Relaxed crystal structures

Sr5V3O12I (P63/m), relaxed in r2SCAN:
{"group": "P6_3/m", "cell": {"a": 10.542, "c": 7.278}, "sites": [["Sr", "4f", "1/3", "2/3", 0.0054], ["Sr", "6h", 0.2748, 0.0121, 0.25], ["V", "6h", 0.4159, 0.3768, 0.25], ["O", "6h", 0.3584, 0.5029, 0.25], ["O", "6h", 0.6045, 0.4627, 0.25], ["O", "12i", 0.362, 0.2656, 0.0616], ["I", "2b", 0, 0, 0]]}

Sr2VO4I (Pbcm), relaxed in r2SCAN:
{"group": "Pbcm", "cell": {"a": 6.607, "b": 7.568, "c": 11.795}, "sites": [["Sr", "4c", 0.62, 0.25, 0], ["Sr", "4d", 0.0999, 0.4624, 0.25], ["V", "4c", 0.1175, 0.25, 0], ["O", "8e", 0.9591, 0.2245, 0.1155], ["O", "8e", 0.2726, 0.4227, 0.032], ["I", "4d", 0.411, 0.0731, 0.25]]}

SrPb2V2O8 (R-3m), relaxed in r2SCAN:
{"group": "R-3m", "cell": {"a": 5.666, "c": 20.179}, "sites": [["Sr", "3a", 0, 0, 0], ["Pb", "6c", 0, 0, 0.2009], ["V", "6c", 0, 0, 0.4048], ["O", "6c", 0, 0, 0.3209], ["O", "18h", 0.165, 0.835, 0.5671]]}

InVO4 (Cmcm), relaxed in HSEsol:
{"group": "Cmcm", "cell": {"a": 5.683, "b": 8.487, "c": 6.592}, "sites": [["In", "4a", 0, 0, 0], ["V", "4c", 0, 0.3585, 0.25], ["O", "8g", 0.257, 0.4733, 0.25], ["O", "8f", 0, 0.2468, 0.0476]]}

GaVO4 (Cmcm), relaxed in HSEsol:
{"group": "Cmcm", "cell": {"a": 5.522, "b": 8.146, "c": 5.976}, "sites": [["Ga", "4a", 0, 0, 0], ["V", "4c", 0, 0.3574, 0.25], ["O", "8g", 0.2661, 0.4783, 0.25], ["O", "8f", 0, 0.2378, 0.0316]]}

Mg3V2O8 (Cmce), relaxed in HSEsol:
{"group": "Cmce", "cell": {"a": 5.99, "b": 11.341, "c": 8.231}, "sites": [["Mg", "4a", 0, 0, 0], ["Mg", "8e", 0.25, 0.1354, 0.25], ["V", "8f", 0, 0.3797, 0.1197], ["O", "8f", 0, 0.2521, 0.2253], ["O", "8f", 0, 0.002, 0.2461], ["O", "16g", 0.2728, 0.1175, 0.9984]]}
